Relaxed structures: Pd on GaSb(110)

The contact is strained to fit the semiconductor's face, in one or more orientations, and the learned potential PET-MAD chose the terminations. DFT then relaxed each cell, with the semiconductor's middle held.

A periodic cell with two interfaces (Ga58Pd90Sb56), relaxed in r2SCAN:
204
Lattice="4.3361 6.1322 0 -13.0083 6.1322 0 3.9977 -2.9153 40.4464" pbc="T T T"
Ga 0 0 1.084
Sb -2.168 1.533 1.084
Ga -8.672 6.132 1.084
Ga -4.336 6.132 1.084
Ga 0 6.132 1.084
Sb -10.84 7.665 1.084
Sb -6.504 7.665 1.084
Sb -2.168 7.665 1.084
Ga -6.504 3.066 3.252
Ga -2.168 3.066 3.252
Ga 2.168 3.066 3.252
Sb -8.672 4.599 3.252
Sb -4.336 4.599 3.252
Sb 0 4.599 3.252
Ga -6.504 9.198 3.252
Sb -8.672 10.731 3.252
Ga 0 0 5.42
Sb -2.168 1.533 5.42
Ga -8.672 6.132 5.42
Ga -4.336 6.132 5.42
Ga 0 6.132 5.42
Sb -10.84 7.665 5.42
Sb -6.504 7.665 5.42
Sb -2.168 7.665 5.42
Sb -8.815 4.259 7.344
Ga -6.472 3.003 7.545
Ga 2.164 3.256 7.514
Ga -2.155 3.053 7.592
Sb -4.33 4.582 7.603
Sb 4.322 4.77 7.644
Sb -0.052 4.686 7.662
Ga -6.892 8.938 7.904
Sb -10.355 7.11 9.082
Sb -7.641 5.533 9.648
Sb -2.098 7.618 9.71
Ga 0.287 6.355 9.761
Sb -1.847 1.716 9.9
Pd -5.748 10.44 9.95
Pd 0.314 -0.081 9.996
Pd 1.018 2.962 10.003
Ga -3.779 5.261 10.139
Pd -7.796 8.117 10.163
Ga -5.359 8.141 10.904
Sb 3.332 3.851 10.961
Pd -7.579 3.398 11.314
Ga -5.01 3.189 11.553
Pd -5.902 5.634 11.6
Pd -2.61 3.634 11.692
Pd -10.377 7.167 11.7
Sb -0.206 4.821 11.882
Pd -3.51 6.829 12.083
Pd -0.43 1.805 12.253
Ga -9.365 4.859 12.363
Ga 0.799 -0.495 12.51
Sb -7.679 8.208 12.917
Pd 0.499 7.503 13.167
Pd 3.604 4.011 13.713
Sb -2.039 8.247 13.793
Pd -7.371 4.57 13.893
Ga 2.749 6.479 13.947
Pd -1.749 5.585 13.997
Sb 1.52 2.098 14.071
Sb -5.278 6.522 14.133
Ga -2 2.981 14.173
Pd -4.397 4.005 14.213
Pd -6.6 10.314 14.212
Pd 0.963 4.787 14.255
Pd -9.272 6.632 14.265
Pd -3.171 1.365 16.005
Pd -0.218 2.161 16.048
Pd -5.933 8.162 16.147
Pd 1.766 0.129 16.155
Pd 2.765 2.836 16.231
Pd 3.254 5.606 16.162
Pd -2.018 4.125 16.343
Sb -9.071 4.417 16.267
Pd -6.458 5.403 16.323
Pd -3.786 6.21 16.266
Pd -2.62 8.75 16.28
Ga 5.108 3.912 16.451
Ga -1.243 6.62 16.523
Ga -8.35 7.273 16.568
Ga -4.546 3.602 16.703
Ga 0.783 4.673 16.674
Pd 0.212 0.583 18.418
Pd 2.947 1.326 18.499
Pd -4.362 1.822 18.474
Pd -1.678 2.512 18.484
Pd 1.025 3.187 18.541
Pd 3.707 4.057 18.522
Pd -10.874 4.81 18.466
Pd -8.115 5.628 18.529
Pd 1.844 6.011 18.483
Pd -7.32 8.343 18.542
Pd -4.554 9.076 18.539
Pd -0.802 5.227 18.585
Pd -5.37 6.476 18.61
Pd -6.185 3.793 18.669
Pd -3.468 4.559 18.701
Pd -2.672 7.197 18.653
Pd -1.342 0.931 20.729
Pd 4.897 5.134 20.746
Pd -9.751 5.875 20.731
Pd 1.388 1.687 20.77
Pd 4.061 2.508 20.787
Pd -0.519 3.627 20.829
Pd 2.17 4.396 20.783
Pd 0.315 6.416 20.785
Pd -6.98 6.725 20.844
Pd -3.178 2.926 20.877
Pd -7.817 4.002 20.876
Pd -5.064 4.871 20.923
Pd -1.547 8.286 20.891
Pd -6.188 9.361 20.856
Pd -2.327 5.613 20.983
Pd -4.272 7.497 20.964
Ga -0.239 1.923 22.724
Ga 0.641 4.916 22.68
Sb -8.699 7.041 22.836
Pd 1.628 0.227 23.041
Pd 3.346 5.51 23.05
Pd -4.779 3.28 23.093
Pd 5.212 3.527 23.117
Pd -9.405 4.371 23.143
Pd -6.768 5.143 23.136
Pd -2.855 1.355 23.167
Pd -3.049 8.517 23.205
Pd 2.154 2.92 23.302
Pd -1.762 3.85 23.347
Pd -3.783 5.823 23.268
Pd -1.1 6.632 23.352
Pd -5.77 7.814 23.458
Ga -5.479 5.861 25.026
Ga -3.552 2.903 25.095
Sb 2.064 -1.073 25.197
Pd 0.769 4.683 25.191
Ga -4.273 9.305 25.191
Ga 5.322 2.178 25.265
Ga -1.685 5.327 25.348
Sb -1.77 0.459 25.362
Pd 3.755 4.127 25.473
Pd -6.028 3.485 25.651
Pd -8.09 5.732 25.656
Pd -3.328 7.074 25.785
Sb 1.823 2.257 25.95
Pd -1.263 2.931 26.26
Pd -5.931 7.654 26.82
Pd 4.115 2.316 27.646
Pd -3.845 2.748 27.551
Pd 2.565 -0.136 27.738
Sb -4.829 5.238 27.694
Sb 0.462 4.867 27.838
Sb 4.345 5.126 27.845
Sb -2.007 8.093 27.8
Pd -2.17 5.417 27.974
Pd -2.011 0.675 28.095
Ga -7.84 6.245 28.075
Pd 0.692 2.088 28.334
Sb -5.112 9.526 28.55
Ga -1.7 3.108 28.911
Pd -6.934 4.236 29.104
Pd 2.527 4.067 29.389
Pd 5.702 4.192 29.835
Pd -3.748 4.138 30.022
Ga 1.984 0.476 30.198
Ga -2.488 6.329 30.422
Sb 4.139 1.991 30.54
Sb -4.538 1.651 30.672
Ga -6.859 6.203 30.67
Ga 1.944 6.181 30.663
Sb -4.722 7.8 30.842
Sb -0.343 1.743 30.851
Sb 1.852 -1.248 32.689
Sb -2.534 4.825 32.774
Ga -4.655 3.221 32.854
Ga 4.09 3.276 32.914
Sb -6.861 4.723 32.876
Sb 1.87 4.719 32.879
Ga -4.74 9.406 32.936
Ga -0.363 3.335 32.965
Ga 1.83 0.151 35.026
Sb -4.674 1.684 35.026
Sb -0.338 1.684 35.026
Sb 3.998 1.684 35.026
Ga -6.842 6.283 35.026
Ga -2.506 6.283 35.026
Ga 1.83 6.283 35.026
Sb -4.674 7.816 35.026
Sb 1.83 -1.382 37.194
Ga -4.674 3.217 37.194
Ga -0.338 3.217 37.194
Ga 3.998 3.217 37.194
Sb -6.842 4.75 37.194
Sb -2.506 4.75 37.194
Sb 1.83 4.75 37.194
Ga -4.674 9.349 37.194
Ga 1.83 0.151 39.362
Sb -4.674 1.684 39.362
Sb -0.338 1.684 39.362
Sb 3.998 1.684 39.362
Ga -6.842 6.283 39.362
Ga -2.506 6.283 39.362
Ga 1.83 6.283 39.362
Sb -4.674 7.816 39.362

A periodic cell with two interfaces (Ga41Pd71Sb38), relaxed in r2SCAN:
150
Lattice="4.3361 6.1322 0 -8.6722 6.1322 0 -1.9829 5.2852 38.9382" pbc="T T T"
Ga -4.336 6.132 1.084
Ga 0 6.132 1.084
Sb -6.504 7.665 1.084
Sb -2.168 7.665 1.084
Sb 2.168 7.665 1.084
Ga -4.336 12.264 1.084
Ga -2.168 3.066 3.252
Sb -4.336 4.599 3.252
Sb 0 4.599 3.252
Ga -6.504 9.198 3.252
Ga -2.168 9.198 3.252
Sb -4.336 10.731 3.252
Ga -4.336 6.132 5.42
Ga 0 6.132 5.42
Sb -6.504 7.665 5.42
Sb -2.168 7.665 5.42
Sb 2.168 7.665 5.42
Ga -4.336 12.264 5.42
Ga -2.335 2.87 7.645
Sb -0.234 4.706 7.611
Ga -6.465 8.943 7.705
Sb -4.22 4.785 7.802
Sb -4.474 11.366 8.047
Ga -2.104 8.294 8.162
Pd 0.59 7.082 8.586
Pd -0.053 2.412 9.109
Pd -2.024 5.962 9.22
Pd -4.417 8.916 9.169
Pd -2.141 10.662 9.271
Pd 1.83 4.61 9.367
Sb -6.512 7.191 9.911
Pd -2.712 3.183 10.05
Ga 2.768 6.817 10.136
Ga -0.571 7.695 10.587
Ga -4.043 5.3 10.671
Sb -0.254 4.295 11.219
Pd -3.101 7.607 11.245
Sb -3.61 10.195 11.512
Pd -8.539 7.78 11.929
Pd -0.953 9.674 11.999
Pd -6.078 11.189 12.102
Pd 1.601 7.688 12.189
Pd -5.682 6.436 12.282
Pd -2.606 4.374 12.648
Pd -0.871 6.595 12.779
Sb -6.29 8.783 13.527
Pd -3.733 11.701 13.627
Pd 0.261 4.197 13.73
Sb -3.367 6.837 13.774
Ga 0.444 8.696 14.101
Ga -5.797 13.107 14.147
Ga -1.818 10.304 14.332
Pd -3.973 9.189 15.001
Pd -5.839 6.53 15.097
Pd -1.7 3.198 15.193
Pd 0.583 6.421 15.19
Pd -8.106 7.924 15.198
Pd -6.012 10.866 15.183
Pd -3.805 4.788 15.258
Pd -1.604 7.924 15.309
Pd -3.782 11.688 16.576
Pd -1.619 5.546 16.687
Pd -8.169 10.18 16.711
Pd -3.789 7.085 16.788
Pd -5.989 8.648 16.801
Pd 0.558 8.653 16.809
Pd -1.635 10.219 16.795
Pd -5.941 13.222 16.778
Pd -3.796 9.42 18.134
Pd -3.784 4.788 18.233
Pd -5.976 6.343 18.231
Pd 0.541 6.335 18.181
Pd -8.147 7.878 18.179
Pd -1.616 7.886 18.226
Pd -5.967 10.949 18.172
Pd -1.612 3.244 18.312
Pd -1.625 5.607 19.59
Pd -3.824 11.669 19.642
Pd -3.817 7.089 19.67
Pd -1.589 10.179 19.716
Pd 0.528 8.606 19.768
Pd -5.936 8.685 19.77
Pd -6.119 13.064 19.929
Pd -7.957 10.413 19.964
Ga -3.731 9.362 20.706
Sb -8.182 7.89 20.804
Pd -1.686 3.334 21.249
Pd -1.693 7.917 21.304
Pd -1.634 12.364 21.253
Pd -5.583 10.888 21.607
Sb -0.479 5.523 21.923
Pd -3.217 5.728 21.924
Ga -0.271 9.895 21.874
Pd 1.009 7.542 22.388
Pd -4.612 8.083 22.763
Pd -3.025 10.409 22.875
Pd -5.004 13.826 23.13
Pd -7.293 9.57 23.333
Ga -2.556 13.143 23.427
Ga -6.422 11.874 23.743
Pd 1.776 10.018 23.947
Pd -0.998 8.629 23.979
Pd -0.77 11.539 24.055
Sb -2.758 6.718 24.376
Pd -0.185 5.681 24.585
Ga -5.077 9.607 24.623
Pd -4.128 11.92 24.965
Ga -9.096 9.32 25.112
Ga -2.389 10.114 25.433
Pd -6.702 13.718 25.413
Pd -6.792 8.148 25.787
Sb 0.319 9.52 26.097
Pd -6.459 11.166 26.57
Pd -2.207 5.291 26.722
Sb -4.503 6.926 26.963
Pd -4.185 9.65 27.024
Ga -4.824 13.151 27.003
Sb 0.148 6.483 27.247
Pd -2.539 11.941 27.408
Pd -8.643 9.575 27.591
Sb -6.287 10.01 29.008
Sb 2.246 10.008 29.035
Ga -3.329 13.818 28.984
Sb -2.025 10.006 29.133
Ga 0.137 8.393 29.201
Ga -4.107 8.35 29.284
Ga -1.987 5.259 31.309
Ga -6.351 11.413 31.309
Sb -4.184 6.778 31.386
Sb 0.159 6.83 31.359
Ga -2.042 11.394 31.388
Sb -4.172 12.949 31.35
Ga -4.151 8.351 33.518
Ga 0.185 8.351 33.518
Sb -6.319 9.884 33.518
Sb -1.983 9.884 33.518
Ga -4.151 14.483 33.518
Sb -6.319 16.016 33.518
Ga -1.983 5.285 35.686
Sb -4.151 6.818 35.686
Ga -6.319 11.417 35.686
Ga -1.983 11.417 35.686
Sb -8.487 12.95 35.686
Sb -4.151 12.95 35.686
Ga -4.151 8.351 37.854
Ga 0.185 8.351 37.854
Sb -6.319 9.884 37.854
Sb -1.983 9.884 37.854
Ga -4.151 14.483 37.854
Sb -6.319 16.016 37.854

A periodic cell with two interfaces (Ga52Pd98Sb51), relaxed in r2SCAN:
201
Lattice="4.3361 6.1322 0 -13.0083 6.1322 0 -7.5911 0.9869 39.0271" pbc="T T T"
Sb -2.168 1.533 1.084
Ga -13.008 6.132 1.084
Ga -8.672 6.132 1.084
Ga -4.336 6.132 1.084
Ga 0 6.132 1.084
Sb -10.84 7.665 1.084
Sb -6.504 7.665 1.084
Sb -2.168 7.665 1.084
Ga -6.504 3.066 3.252
Ga -2.168 3.066 3.252
Sb -8.672 4.599 3.252
Sb -4.336 4.599 3.252
Sb 0 4.599 3.252
Ga -10.84 9.198 3.252
Ga -6.504 9.198 3.252
Sb -8.672 10.731 3.252
Sb -2.168 1.533 5.42
Ga -13.008 6.132 5.42
Ga -8.672 6.132 5.42
Ga -4.336 6.132 5.42
Ga 0 6.132 5.42
Sb -10.84 7.665 5.42
Sb -6.504 7.665 5.42
Sb -2.168 7.665 5.42
Ga -6.687 3.156 7.507
Ga -6.63 9.245 7.529
Sb -0.008 4.516 7.644
Sb -4.41 4.613 7.553
Ga -10.711 9.269 7.566
Ga -2.326 2.942 7.706
Sb -8.843 4.758 7.734
Sb -8.65 10.95 7.763
Sb 0.936 6.908 9.139
Sb -6.731 7.41 9.509
Pd -6.831 4.713 9.681
Pd -10.928 5.057 9.674
Ga -4.244 6.225 9.669
Sb -10.451 7.72 9.761
Sb -2.038 7.812 9.786
Sb -3.023 3.675 10.888
Sb -0.138 3.351 11.025
Pd -12.573 6.895 11.177
Ga -10.654 12.219 11.24
Pd -8.375 7.929 11.412
Pd -4.363 1.497 11.535
Sb -8.957 4.773 11.564
Ga -8.129 10.516 11.577
Pd -5.281 7.782 11.777
Pd -10.504 9.629 11.777
Ga -5.63 5.189 11.873
Pd -2.938 6.159 11.935
Pd -6.944 2.976 12.036
Pd 0.682 5.22 12.969
Ga -10.939 7.326 13.042
Pd -4.092 3.8 13.404
Pd -13.956 5.858 13.518
Sb -7.071 8.539 13.618
Pd -13.134 8.577 13.613
Ga -2.88 1.509 13.693
Pd -8.777 6.425 13.808
Sb -1.658 4.759 13.92
Pd -9.017 3.617 14.002
Pd -11.408 5.051 14.002
Ga -3.651 7.441 14.015
Pd -5.799 6.154 14.169
Pd -1.055 7.329 14.163
Ga -10.81 9.803 14.327
Ga -6.462 3.742 14.417
Pd -11.305 7.426 15.608
Pd -2.162 2.96 15.72
Pd -12.597 10.243 15.896
Pd -9.028 10.343 15.895
Pd -2.766 5.851 16.032
Pd -7.864 5.143 16.101
Sb -13.953 6.82 16.09
Pd -5.919 8.147 16.076
Pd -4.801 3.05 16.15
Pd -3.172 8.546 16.203
Ga -10.591 4.632 16.344
Sb -8.654 7.717 16.325
Ga -0.065 6.565 16.447
Ga -5.282 5.56 16.616
Pd -11.096 11.539 17.822
Pd -10.493 8.912 17.91
Pd -12.465 5.857 17.982
Pd -13.257 8.503 17.964
Pd -3.057 1.869 18.069
Pd -9.108 3.596 18.138
Pd -0.977 4.922 18.118
Pd -9.782 6.229 18.077
Pd -7.561 9.356 18.081
Pd -3.634 4.451 18.221
Pd -6.967 6.676 18.229
Pd -4.209 7.103 18.247
Pd -1.514 7.558 18.205
Pd -6.405 4.022 18.264
Pd -9.391 10.449 19.938
Pd -14.329 6.916 19.956
Pd -11.545 7.41 19.985
Pd -8.754 7.813 20.038
Pd -12.171 10.016 19.988
Pd -10.884 4.76 20.06
Pd 0.233 6.463 20.11
Pd -5.897 8.259 20.137
Pd -4.689 2.923 20.234
Pd -1.944 3.372 20.176
Pd -8.118 5.145 20.182
Pd -5.29 5.581 20.203
Pd -2.519 6.006 20.23
Pd -7.469 2.508 20.278
Pd -12.633 5.833 21.96
Pd -9.876 6.328 22.048
Pd -10.456 8.95 21.973
Pd -7.696 9.369 21.961
Pd -11.035 11.527 21.995
Pd -9.266 3.635 22.14
Pd -7.021 6.752 22.063
Pd -13.255 8.438 22.064
Pd -6.329 4.083 22.162
Pd -4.227 7.071 22.203
Pd -16.052 7.946 22.245
Pd -13.825 11.056 22.221
Pd -5.752 1.386 22.272
Pd -3.597 4.448 22.261
Ga -12.029 10.004 23.712
Pd -11.092 4.817 23.949
Pd -8.853 8.023 23.945
Ga -15.059 9.47 23.941
Pd -7.504 2.57 24.041
Pd -8.126 5.281 23.959
Pd -14.148 6.718 24.012
Pd -11.572 7.543 24.109
Pd -6.016 8.191 24.115
Pd -5.228 5.53 24.233
Pd -2.345 5.879 24.363
Pd -12.562 12.387 24.378
Pd -4.758 2.745 24.474
Ga -9.891 6.364 25.459
Ga -4.088 7.187 25.628
Sb -7.939 9.581 25.737
Pd -10.486 10.282 25.709
Pd -13.238 8.98 25.839
Sb -6.619 4.184 25.93
Pd -9.351 3.851 25.954
Pd -7.48 6.881 26.173
Sb -14.975 6.897 26.355
Pd -15.933 9.503 26.388
Pd -12.432 5.951 26.609
Pd -12.679 11.487 27.019
Pd -2.37 5.993 27.139
Sb -4.939 1.839 27.282
Pd -5.196 5.905 27.41
Sb -11.194 8.351 27.486
Pd -7.594 2.467 27.775
Sb -5.98 8.475 27.844
Pd -9.847 5.905 27.884
Ga -14.308 9.992 28.212
Ga -7.611 6.425 28.673
Pd -13.726 7.499 28.67
Pd -9.678 10.31 28.716
Ga -15.675 5.964 29.158
Sb -3.583 5.388 29.44
Ga -8.605 4.156 29.453
Sb -11.784 5.28 29.468
Pd -16.261 8.808 29.484
Pd -12.254 9.806 29.625
Pd -13.766 12.473 29.581
Pd -6.158 4.582 29.69
Pd -7.611 8.688 29.986
Ga -7.019 6.532 31.176
Sb -9.967 8.959 31.16
Sb -5.514 2.624 31.341
Sb -14.106 8.689 31.313
Sb -9.645 2.618 31.436
Ga -16.405 7.069 31.441
Ga -11.902 7.114 31.4
Ga -3.211 7.082 31.461
Ga -9.759 4.053 33.607
Ga -5.423 4.053 33.607
Sb -16.263 5.586 33.607
Sb -11.927 5.586 33.607
Sb -7.591 5.586 33.607
Sb -3.255 5.586 33.607
Ga -14.095 10.185 33.607
Ga -9.759 10.185 33.607
Sb -9.759 2.52 35.775
Ga -16.263 7.119 35.775
Ga -11.927 7.119 35.775
Ga -7.591 7.119 35.775
Ga -3.255 7.119 35.775
Sb -18.431 8.652 35.775
Sb -14.095 8.652 35.775
Sb -9.759 8.652 35.775
Ga -9.759 4.053 37.943
Ga -5.423 4.053 37.943
Sb -16.263 5.586 37.943
Sb -11.927 5.586 37.943
Sb -7.591 5.586 37.943
Ga -14.095 10.185 37.943
Ga -9.759 10.185 37.943
Sb -16.263 11.718 37.943

A periodic cell with two interfaces (Ga52Pd90Sb52), relaxed in r2SCAN:
194
Lattice="8.6722 0 0 0 12.2643 0 0.5236 -5.0364 38.515" pbc="T T T"
Ga 4.336 0 1.084
Ga 8.672 0 1.084
Sb 2.168 1.533 1.084
Sb 6.504 1.533 1.084
Ga 4.336 6.132 1.084
Ga 8.672 6.132 1.084
Sb 2.168 7.665 1.084
Sb 6.504 7.665 1.084
Ga 2.168 3.066 3.252
Ga 6.504 3.066 3.252
Sb 4.336 4.599 3.252
Sb 8.672 4.599 3.252
Ga 2.168 9.198 3.252
Ga 6.504 9.198 3.252
Sb 4.336 10.731 3.252
Sb 8.672 10.731 3.252
Ga 4.336 0 5.42
Ga 8.672 0 5.42
Sb 2.168 1.533 5.42
Sb 6.504 1.533 5.42
Ga 4.336 6.132 5.42
Ga 8.672 6.132 5.42
Sb 2.168 7.665 5.42
Sb 6.504 7.665 5.42
Ga 6.752 9.354 7.438
Ga 1.958 2.925 7.63
Ga 6.567 3.056 7.604
Sb 4.334 4.562 7.636
Ga 2.208 9.208 7.609
Sb 4.517 10.769 7.715
Sb 0.253 11.004 7.784
Sb 8.529 5.034 7.851
Pd 2.201 4.734 9.306
Pd 8.642 2.729 9.379
Sb 2.253 0.947 9.504
Sb 5.937 7.684 9.474
Pd 6.262 5.043 9.627
Pd 8.241 9.199 9.632
Sb 6.305 1.333 9.686
Sb 1.512 7.346 9.71
Pd 3.625 9.038 9.819
Ga 4.676 -0.953 10.496
Ga 4.223 3.838 10.772
Pd 3.868 6.331 10.933
Ga 8.563 4.671 10.971
Pd 2.004 -1.235 11.093
Ga 0.254 0.946 11.34
Pd 7.749 7.033 11.337
Pd 4.12 1.425 11.383
Pd 5.977 9.412 11.522
Pd 1.829 3.089 11.654
Pd 6.646 3.123 11.773
Ga 8.363 10.417 11.79
Pd 6.718 0.07 11.941
Ga 5.928 5.645 12.483
Sb 3.391 8.931 12.549
Ga 2.114 5.481 12.567
Pd 4.323 -0.921 13.083
Pd 1.787 0.502 13.254
Pd 4.3 3.964 13.337
Pd 8.44 5.276 13.414
Pd 3.814 6.715 13.734
Pd 1.324 10.061 13.694
Sb 5.408 1.518 13.823
Sb 7.658 7.888 13.853
Pd 7.022 10.393 13.902
Sb 0.648 2.741 14.037
Pd 7.833 0.648 14.819
Pd 6.885 3.443 14.875
Pd 1.298 7.455 14.892
Pd 4.793 9.078 14.931
Pd 2.132 4.76 14.996
Pd 6.102 6.124 14.994
Pd 3.115 2.097 15.062
Ga 3.879 -0.802 15.497
Ga 8.711 -1.68 15.759
Pd 1.649 0.108 16.279
Pd 4.542 4.169 16.275
Pd 5.441 1.387 16.397
Pd 8.435 5.496 16.357
Pd 3.606 6.872 16.377
Pd 7.407 8.336 16.395
Pd 2.421 9.583 16.39
Pd 6.283 -1.271 16.463
Pd 0.671 2.752 16.541
Pd 7.86 0.694 17.663
Pd 6.935 3.466 17.672
Pd 2.142 4.837 17.719
Pd 6.013 6.174 17.694
Pd 1.152 7.523 17.718
Pd 4.938 8.913 17.732
Pd 3.092 2.111 17.806
Pd 3.971 -0.626 17.894
Pd 8.841 -2.066 18.093
Pd 1.599 0.098 19.021
Pd 4.546 4.1 18.97
Pd 5.491 1.383 19.066
Pd 8.427 5.509 19.106
Pd 3.57 6.861 19.057
Pd 7.342 8.156 19.135
Pd 6.4 -1.385 19.16
Pd 0.689 2.805 19.173
Pd 2.578 9.603 19.209
Pd 7.906 0.711 20.352
Pd 7.001 3.452 20.368
Pd 2.172 4.79 20.413
Pd 5.938 6.105 20.375
Pd 1.188 7.609 20.436
Pd 4.893 8.862 20.494
Pd 4.036 -0.667 20.611
Pd 3.026 2.029 20.603
Pd 8.68 -2.103 20.876
Ga 3.35 6.77 21.504
Ga 6.382 -1.102 21.569
Sb 1.592 -0.111 21.568
Pd 5.601 1.42 21.72
Pd 4.592 4.102 21.654
Pd 7.132 8.053 21.844
Pd 0.628 2.857 21.995
Pd 8.671 5.699 21.972
Pd 2.635 -2.623 22.184
Ga 0.711 8.111 22.807
Sb 6.919 4.071 22.891
Ga 4.96 8.918 22.939
Pd 7.985 0.396 23.041
Pd 2.422 4.886 23.128
Pd 5.286 6.37 23.061
Sb 3.472 2.317 23.28
Pd 4.65 -0.565 23.451
Pd 7.044 -2.209 23.766
Pd 1.985 0.243 24.172
Pd 2.873 7.511 24.15
Pd 5.941 2.011 24.312
Ga 8.937 2.248 24.392
Pd 7.766 6.908 24.437
Pd 0.99 -2.6 24.735
Ga 1.116 5.714 25.059
Sb 3.585 -2.135 25.231
Ga 5.379 5.591 25.362
Pd 5.506 8.203 25.391
Sb 8.169 -0.48 25.499
Pd 2.114 3.441 25.477
Pd 7.62 4.01 25.585
Pd 4.66 0.32 26.215
Pd 4.746 3.457 26.527
Pd 3.162 5.922 26.613
Sb 7.979 8.6 26.619
Ga 6.583 1.806 26.71
Pd 2.018 -0.653 26.871
Pd 2.187 8.579 27.029
Pd 0.374 1.673 27.059
Ga 2.93 1.759 27.177
Pd 6.96 6.145 27.309
Sb 4.651 7.883 27.86
Sb 8.267 3.9 28.297
Pd 2.343 3.869 28.428
Sb 0.997 6.502 28.358
Ga 7.114 -2.024 28.692
Sb 4.847 -0.548 28.709
Sb 4.806 5.036 28.777
Ga 2.619 -2.066 28.899
Sb 0.425 -0.279 28.969
Sb 2.695 2.743 30.815
Ga 4.852 7.135 30.824
Sb 7.022 -3.535 30.916
Ga 4.82 1.107 30.856
Sb 7.009 2.696 30.871
Ga 0.543 7.238 30.928
Sb 2.703 -3.541 31.06
Ga 0.554 1.256 31.106
Ga 2.692 -1.97 33.095
Ga 7.028 -1.97 33.095
Sb 0.524 -0.437 33.095
Sb 4.86 -0.437 33.095
Ga 2.692 4.162 33.095
Ga 7.028 4.162 33.095
Sb 0.524 5.695 33.095
Sb 4.86 5.695 33.095
Sb 2.692 -3.503 35.263
Sb 7.028 -3.503 35.263
Ga 0.524 1.096 35.263
Ga 4.86 1.096 35.263
Sb 2.692 2.629 35.263
Sb 7.028 2.629 35.263
Ga 0.524 7.228 35.263
Ga 4.86 7.228 35.263
Ga 2.692 -1.97 37.431
Ga 7.028 -1.97 37.431
Sb 0.524 -0.437 37.431
Sb 4.86 -0.437 37.431
Ga 2.692 4.162 37.431
Ga 7.028 4.162 37.431
Sb 0.524 5.695 37.431
Sb 4.86 5.695 37.431
